Relaxed surfaces of ThPb3K2F12 (P-6)

Miller indices refer to the conventional cell with roughly a = 6.6 Å, c = 7.6 Å. A slab's termination, or an adsorbate's site, needn't be the most stable one. Unless it was free, the lattice is the bulk crystal's, which may come from another functional.

A (10-11) slab (36 F, 6 K, 9 Pb and 3 Th atoms), relaxed in r2SCAN with the first 18 atoms held:
54
Lattice="6.5508 0 0 3.2754 9.4977 0 0 0 28.7286" pbc="T T F"
F 4.859 7.402 12.36
Pb 3.275 2.06 13.117
F 4.343 4.317 13.126
F 5.745 1.583 13.419
Th 3.275 8.829 13.443
F 7.465 8.853 13.411
F 2.497 6.568 13.479
K 6.551 6.163 13.815
F 1.58 3.668 13.997
F 1.584 0.778 14.501
F 4.422 7.596 15.099
Pb 3.275 4.971 15.285
F 3.903 2.563 15.481
F 9.048 9.442 15.62
Pb 6.551 2.386 15.718
F 5.745 4.818 15.829
K 6.551 9.236 16.104
F 7.766 6.65 16.369
F 4.09 2.52 7.11
Pb 6.617 5.587 8.641
F 2.409 4.901 8.703
F 7.638 7.632 8.824
F 2.446 0.459 8.905
F 7.367 2.683 8.909
Th 3.083 2.673 8.991
K 9.729 9.435 9.036
F 4.912 7.068 9.575
F 4.797 4.142 9.754
F 4.472 1.421 10.392
Pb 6.514 8.485 10.743
F 7.13 5.754 10.83
F 2.464 3.346 11.122
Pb 3.32 5.841 11.153
F 9.045 8.198 11.254
K 6.474 3.122 11.526
F 1.234 0.549 11.787
F 1.605 4.018 16.893
F 0.97 0.991 17.649
Pb 3.231 8.166 17.789
F 5.74 3.142 17.941
F 4.227 5.56 17.905
Th 6.572 5.437 18.026
F 5.858 7.811 18.075
K 3.218 2.588 18.352
F 4.736 0.184 18.669
F 8.239 6.722 19.071
F 7.688 3.961 19.539
Pb 6.461 1.877 19.832
F 4.021 8.35 20.024
F 5.847 6.046 20.113
Pb 6.331 8.574 20.217
F 2.309 1.182 20.279
F 4.723 3.203 20.454
K 3.401 5.37 20.519

A (10-11) slab (36 F, 6 K, 9 Pb and 3 Th atoms), relaxed in r2SCAN with the first 20 atoms held:
54
Lattice="6.5508 0 0 3.2754 9.4977 0 0 0 28.9944" pbc="T T F"
F 2.47 2.098 12.085
K 3.275 6.516 12.36
F 4.49 3.93 12.625
F 4.859 1.293 13.166
Pb 6.551 5.449 13.923
F 7.619 7.705 13.932
Th 3.275 2.72 14.249
F 7.465 2.744 14.217
F 2.47 4.972 14.225
F 2.497 0.459 14.285
K 6.551 0.054 14.621
F 4.856 7.056 14.803
F 4.859 4.167 15.306
F 4.422 1.487 15.905
Pb 6.551 8.36 16.091
F 7.178 5.952 16.286
F 2.497 3.333 16.426
Pb 3.275 5.775 16.524
F 9.02 8.207 16.635
K 6.551 3.127 16.91
F 6.617 7.303 7.81
K 3.314 0.422 8.146
F 8.034 4.969 8.58
F 1.183 1.447 9.512
Pb 3.383 8.802 9.535
F 5.632 3.894 9.706
Th 6.478 6.061 9.682
F 4.161 6.262 9.69
F 5.674 8.457 9.902
K 3.116 3.681 10.076
F 4.876 0.915 10.181
F 8.144 7.498 10.581
F 7.633 4.779 11.373
Pb 6.519 2.36 11.462
F 3.709 9.162 11.707
F 5.806 6.713 11.889
Pb 6.632 9.15 12.087
F 1.203 0.564 17.231
F 4.849 7.419 17.67
Pb 3.154 1.853 18.585
F 4.304 4.52 18.55
F 7.425 8.961 18.573
F 2.385 6.551 18.806
F 5.796 1.681 18.852
Th 3.248 8.792 18.859
K 6.501 6.275 19.237
F 1.43 3.494 19.475
F 1.593 0.663 19.907
F 4.324 7.295 20.31
Pb 3.467 5.019 20.574
F 4.007 2.618 20.7
F 8.995 9.451 20.854
Pb 6.388 2.382 20.955
F 5.675 4.692 21.062

A (10-12) slab (48 F, 8 K, 12 Pb and 4 Th atoms), relaxed in r2SCAN with the first 28 atoms held:
72
Lattice="6.5508 0 0 0 13.666 0 0 0 28.0818" pbc="T T F"
F 5.772 6.347 11.75
K 3.275 5.853 11.932
K 0 12.699 11.951
F 0.627 1.904 12.304
F 4.19 8.524 12.446
Pb 3.275 1.658 12.469
Th 0 8.491 12.469
Pb 0 4.24 12.922
Pb 3.275 11.173 13.07
F 5.745 10.622 13.196
F 2.47 3.915 13.383
F 1.146 6.777 13.62
F 4.343 13.297 13.829
F 1.584 9.503 13.948
F 4.859 2.795 14.134
F 1.58 12.395 14.435
F 4.49 5.462 14.502
F 5.772 8.345 14.725
F 2.497 1.637 14.912
K 0 1.143 15.094
K 3.275 7.989 15.113
F 3.903 10.86 15.466
F 0.914 3.814 15.609
Th 3.275 3.781 15.631
Pb 0 10.614 15.631
Pb 3.275 13.196 16.084
Pb 0 6.462 16.232
F 2.47 5.912 16.358
F 3.335 1.162 7.884
F 4.811 12.435 7.972
F 1.321 8.283 8.381
F 5.919 4.108 8.518
K 3.403 3.74 8.691
F 2.454 11.058 8.673
K 6.473 10.722 8.755
Pb 6.35 6.314 9.35
Th 3.244 13.146 9.322
F 4.035 6.439 9.362
F 0.952 13.276 9.404
Pb 2.992 8.883 9.714
Pb 0.083 2.238 9.933
F 2.468 1.835 10.224
F 5.782 8.639 10.277
F 4.4 11.499 10.643
F 4.859 0.62 10.672
F 1.069 4.376 10.751
F 1.593 7.475 11.031
F 4.928 3.453 11.313
F 1.343 10.115 11.324
F 2.502 13.101 11.671
F 5.775 12.902 16.68
F 4.351 2.04 16.952
F 4.839 4.797 17.099
F 1.079 8.581 17.104
F 1.682 11.714 17.318
F 1.421 0.717 17.641
F 4.807 7.55 17.659
F 2.468 3.637 17.891
F 5.858 10.482 18.024
K 0.003 3.418 18.379
F 0.763 6.113 18.542
K 3.393 10.222 18.479
Pb 3.255 5.961 18.712
Th 0.186 12.738 18.838
Pb 3.502 1.754 19.221
Pb 0.257 8.57 19.232
F 4.522 12.53 19.245
F 5.748 1.186 19.303
F 2.458 8.119 19.575
F 4.327 3.749 19.828
F 1.044 10.804 19.871
F 1.523 13.621 20.327

A (10-10) slab (48 F, 8 K, 12 Pb and 4 Th atoms), relaxed in r2SCAN with the first 24 atoms held:
72
Lattice="6.5508 0 0 0 15.2343 0 0 0 26.9663" pbc="T T F"
F 2.497 1.792 12.422
F 2.497 5.825 12.422
F 2.497 9.409 12.422
F 2.497 13.442 12.422
K 0 1.916 12.933
K 0 5.701 12.933
K 0 9.533 12.933
K 0 13.319 12.933
F 4.422 0 13.107
F 4.422 7.617 13.107
F 4.343 3.809 13.483
F 4.343 11.426 13.483
F 1.58 3.809 14.57
F 1.58 11.426 14.57
F 1.215 0 14.69
F 1.215 7.617 14.69
Pb 3.275 1.994 14.824
Pb 3.275 5.624 14.824
Pb 3.275 9.611 14.824
Pb 3.275 13.241 14.824
F 5.745 1.792 15.351
F 5.745 5.825 15.351
F 5.745 9.409 15.351
F 5.745 13.442 15.351
F 0.837 3.809 7.949
F 5.098 11.426 9.001
F 4.92 3.809 9.088
Pb 6.534 2.071 9.155
Pb 6.534 5.546 9.155
F 4.74 7.724 9.218
F 4.74 15.128 9.218
Pb 6.432 9.501 9.353
Pb 6.432 13.35 9.353
F 2.414 1.688 9.691
F 2.414 5.929 9.691
F 2.492 9.364 9.692
F 2.492 13.488 9.692
F 0.561 3.809 10.707
F 0.639 11.426 10.723
F 4.864 1.832 11.024
Pb 3.312 3.809 10.992
F 4.864 5.785 11.024
F 0.819 7.734 10.977
F 0.819 15.117 10.977
Th 3.265 -0.001 11.06
Th 3.265 7.618 11.06
F 4.922 9.494 11.061
Pb 3.232 11.426 11.091
F 4.922 13.358 11.061
F 3.77 11.426 16.388
F 3.918 3.809 16.484
F 1.598 1.909 16.641
Pb 6.467 3.809 16.597
F 1.598 5.709 16.641
F 1.582 9.437 16.619
F 1.582 13.414 16.619
F 4.159 0.056 16.657
F 4.159 7.561 16.657
Th 0.027 7.636 16.773
Th 0.027 15.216 16.773
Pb 0.139 11.426 16.939
F 5.826 1.786 18.119
F 5.826 5.831 18.119
F 5.75 9.262 18.16
F 5.75 13.589 18.16
K 3.33 1.746 18.45
K 3.33 5.871 18.45
K 3.208 9.561 18.531
K 3.208 13.29 18.531
F 1.483 0.026 18.553
F 1.483 7.591 18.553
F 1.539 11.426 18.742

A (11-22) slab (60 F, 10 K, 15 Pb and 5 Th atoms), relaxed in r2SCAN with the first 36 atoms held:
90
Lattice="10.0466 0 0 0 11.3463 0 0 0 28.5928" pbc="T T F"
F 6.101 11.33 11.97
Pb 8.663 0 12.084
F 1.248 5.657 12.116
Th 3.64 5.673 12.084
F 5.523 4.309 12.641
F 8.254 5.377 12.559
F 5.506 7.053 12.662
F 0.653 1.38 12.808
F 0.671 9.982 12.788
F 3.043 11.307 12.777
F 7.967 2.441 12.893
F 2.847 3.648 13.005
F 2.892 7.738 12.953
K 5.092 1.891 13.333
Pb 10.039 3.782 13.267
K 0.051 7.564 13.318
F 7.632 9.201 13.282
Pb 5.151 9.455 13.384
F 3.965 5.657 14.453
Th 1.504 0 14.567
Pb 6.527 5.673 14.567
F 9.159 11.33 14.6
F 6.118 11.05 15.043
F 3.37 1.38 15.145
F 3.388 9.982 15.124
F 8.581 4.309 15.271
F 0.908 5.633 15.26
F 8.564 7.053 15.292
F 0.756 2.065 15.436
F 5.831 8.114 15.377
F 0.712 9.321 15.488
K 7.962 1.891 15.801
F 5.497 3.528 15.765
K 2.956 7.564 15.816
Pb 7.903 9.455 15.75
Pb 3.015 3.782 15.867
F 6.121 11.289 7.601
F 1.664 9.091 8.538
Pb 9.544 9.556 8.588
F 3.389 11.326 9.489
F 8.336 5.573 9.621
Th 5.669 0.077 9.689
Pb 0.66 5.596 9.787
F 7.57 1.33 10.013
F 7.553 9.952 9.96
F 0.241 10.973 10.098
F 2.691 4.392 10.331
F 9.81 8.054 10.259
F 2.734 7.072 10.37
F 4.945 2.052 10.509
F 5.298 5.578 10.454
F 4.89 9.361 10.555
K 7.072 7.519 10.717
Pb 2.364 9.4 10.735
K 2.191 1.926 10.767
F 9.913 3.647 10.836
Pb 7.206 3.903 10.866
F 1.835 0.014 16.946
Pb 4.402 0.009 17.037
Th 9.441 5.637 17.095
F 7.022 5.681 17.135
F 1.324 4.249 17.646
F 3.954 5.45 17.566
F 1.325 6.981 17.684
F 6.478 10.019 17.685
F 8.903 11.185 17.736
F 3.826 2.424 17.778
F 8.62 3.601 17.767
F 8.7 7.768 17.941
F 6.472 1.43 18.027
K 5.81 7.638 18.138
Pb 5.773 3.757 18.207
F 3.457 9.104 18.242
K 0.527 1.88 18.352
Pb 0.819 9.522 18.354
F 9.65 5.605 19.374
F 4.854 11.128 19.441
Pb 2.498 5.684 19.451
Th 7.342 11.193 19.613
F 2.069 10.989 19.831
F 4.225 7.086 20.045
F 8.731 1.479 20.077
F 4.149 4.041 20.058
F 9.226 9.98 20.181
F 1.588 8.135 20.279
F 6.607 9.114 20.358
Pb 3.62 9.302 20.511
K 8.819 7.567 20.679
K 3.845 1.652 20.766
F 6.294 0.773 21.349
